Relaxed structures: P63/m Si3N4(10-10) on F-43m BAs(110)

3 cells of Si3N4(10-10) on 4 of BAs(110), with [1-21-3] along [1-1-1]; the film is strained by +2.8% and −4.9% in the plane and +0.1% along its normal. The learned potential PET-MAD placed the film on the substrate, for up to three pairs of terminations. DFT then relaxed up to 6 Å on each side of the interface, with the rest of the substrate held and the rest of the film rigid, and the same atoms of each slab alone.

The strained slab of P63/m Si3N4(10-10) alone (72 N and 54 Si atoms), relaxed in r2SCAN+rVV10:
126
Lattice="6.7606 4.7805 0 -6.7606 4.7805 0 0 0 30.72" pbc="T T F"
N -1.859 1.349 6.514
N -4.113 2.943 6.515
N -6.366 4.536 6.515
N 3.273 3.829 6.656
Si 1.633 3.901 6.714
N 1.019 5.423 6.656
Si -0.621 5.494 6.714
N -1.235 7.016 6.656
Si -2.874 7.088 6.714
N 0.694 2.572 6.757
N -1.56 4.166 6.757
N -3.813 5.759 6.757
Si 1.24 0.955 7.185
Si -1.013 2.549 7.185
Si -3.267 4.142 7.185
Si 4.204 5.146 7.59
Si 1.95 6.739 7.59
Si -0.303 8.333 7.59
N 5.185 4.143 8.59
N 2.931 5.737 8.59
N 0.678 7.33 8.59
N 1.249 0.968 8.945
N -1.004 2.561 8.945
N -3.258 4.155 8.945
Si 0.095 1.726 9.938
Si -2.158 3.319 9.938
Si -4.412 4.913 9.938
Si 5.117 4.046 10.315
Si 2.863 5.64 10.315
Si 0.61 7.233 10.315
N 3.477 4.117 10.783
N 1.223 5.711 10.783
N -1.03 7.304 10.783
N 0.924 2.9 10.917
N -1.33 4.493 10.917
N -3.583 6.086 10.917
N -0.713 0.58 10.976
N -2.965 2.173 10.976
N -5.219 3.767 10.976
Si 2.547 2.806 11.428
Si 0.294 4.4 11.428
Si -1.96 5.993 11.428
Si -0.592 0.743 12.704
Si -2.846 2.336 12.704
Si -5.099 3.93 12.704
N 2.667 2.972 13.149
N 0.413 4.565 13.149
N -1.84 6.159 13.149
N -1.219 2.246 13.217
N -3.473 3.839 13.217
N -5.726 5.432 13.217
N 5.237 4.208 13.358
N 2.984 5.802 13.358
N 0.73 7.396 13.358
Si 3.596 4.279 13.82
Si 1.343 5.873 13.82
Si -0.911 7.466 13.82
Si 1.866 1.833 14.19
Si -0.388 3.427 14.19
Si -2.641 5.02 14.19
N 0.732 2.62 15.182
N -1.522 4.214 15.182
N -3.775 5.807 15.182
N 3.478 4.122 15.539
N 1.225 5.715 15.539
N -1.029 7.309 15.539
Si 4.596 3.311 16.531
Si 2.343 4.905 16.531
Si 0.089 6.498 16.531
Si 0.613 2.457 16.9
Si -1.641 4.05 16.9
Si -3.894 5.644 16.9
N 1.223 0.93 17.354
N -1.03 2.524 17.354
N -3.284 4.117 17.354
N 5.428 4.491 17.507
N 3.175 6.084 17.507
N 0.921 7.678 17.507
N 1.541 3.766 17.572
N -0.712 5.36 17.572
N -2.966 6.953 17.572
Si 4.801 5.993 18.017
Si 2.547 7.587 18.017
Si 0.294 9.18 18.017
Si 1.661 3.93 19.293
Si -0.592 5.523 19.293
Si -2.846 7.117 19.293
N -1.841 1.375 19.745
N -4.095 2.969 19.745
N -6.348 4.562 19.745
N 3.284 3.835 19.809
N 1.031 5.428 19.809
N -1.223 7.022 19.809
N 0.73 2.616 19.936
N -1.524 4.209 19.936
N -3.777 5.803 19.936
Si 1.343 1.094 20.394
Si -0.91 2.688 20.394
Si -3.164 4.281 20.394
Si 4.114 5.013 20.777
Si 1.86 6.606 20.777
Si -0.394 8.2 20.777
N 5.218 4.185 21.776
N 2.964 5.779 21.776
N 0.711 7.372 21.776
N 1.264 0.983 22.122
N -0.989 2.577 22.122
N -3.243 4.17 22.122
Si 0.02 1.615 23.116
Si -2.233 3.208 23.116
Si -4.487 4.802 23.116
Si 5.22 4.188 23.527
Si 2.967 5.782 23.527
Si 0.713 7.375 23.527
N 0.952 2.927 24.034
Si 2.59 2.853 24.048
N 3.525 4.181 23.98
Si 0.336 4.447 24.048
N -1.301 4.521 24.034
N 1.271 5.774 23.98
Si -1.917 6.04 24.048
N -3.555 6.114 24.034
N -0.982 7.368 23.98
N -0.683 0.619 24.205
N -2.937 2.213 24.205
N -5.191 3.806 24.205
